Relaxed point defects in ZnGeSb2 (I-42d)

Each is one defect in a periodic cell, named by the atoms that it adds and removes. Nearby atoms may have rearranged, and its site needn't be the most stable one. Unless it was free, the lattice is the bulk crystal's, which may come from another functional.

One interstitial Li atom (Ge12LiSb24Zn12, charge -1), relaxed in r2SCAN:
49
Lattice="3.0594 -9.1782 -6.081 3.0594 9.1782 -6.081 9.1782 -3.0594 6.081" pbc="T T T"
Ge 9.172 -0.03 -9.153
Zn 6.123 -3.015 -9.121
Zn 6.09 3.046 -9.146
Sb 4.677 -4.59 -7.577
Sb 7.623 -1.528 -7.572
Sb 4.536 1.592 -7.62
Ge 6.167 -6.214 -6.11
Ge 6.052 0.044 -6.096
Ge 12.195 -0.048 -6.089
Zn 9.138 -3.061 -6.04
Zn 3.062 3.111 -6.048
Sb 4.276 -1.421 -4.763
Sb 4.548 -7.667 -4.567
Sb 7.519 -4.539 -4.586
Sb 7.673 1.553 -4.566
Sb 13.772 -4.557 -4.545
Sb 10.614 -1.512 -4.497
Sb 4.582 4.637 -4.546
Ge 5.881 -2.918 -3.248
Zn 9.015 -6.023 -3.054
Ge 12.186 -3.076 -3.026
Ge 6.139 3.083 -3.05
Zn 9.064 -0.003 -2.944
Zn 3.23 -0.042 -2.829
Sb 10.657 -4.672 -1.559
Sb 4.596 -4.62 -1.617
Sb 7.682 -1.816 -1.584
Sb 10.704 -10.724 -1.545
Sb 7.632 -7.649 -1.535
Sb 1.543 -1.53 -1.488
Sb 10.712 1.56 -1.548
Sb 7.648 4.665 -1.516
Sb 4.805 1.456 -1.439
Zn 12.179 -6.208 -0.126
Zn 6.142 -6.076 -0.041
Ge 3.107 -3.099 -0.03
Zn 6.357 -0.141 -0.035
Ge 9.166 3.095 -0.002
Ge 9.415 -2.987 0.111
Li 9.223 -0.233 0.06
Sb 10.719 -7.68 1.478
Sb 7.694 -4.543 1.475
Sb 4.649 -1.521 1.47
Sb 7.596 1.579 1.57
Sb 10.992 -1.436 1.823
Ge 9.219 -6.093 2.973
Zn 6.138 -3.062 2.996
Ge 9.213 0.054 3.083
Zn 9.163 -3.058 6.064
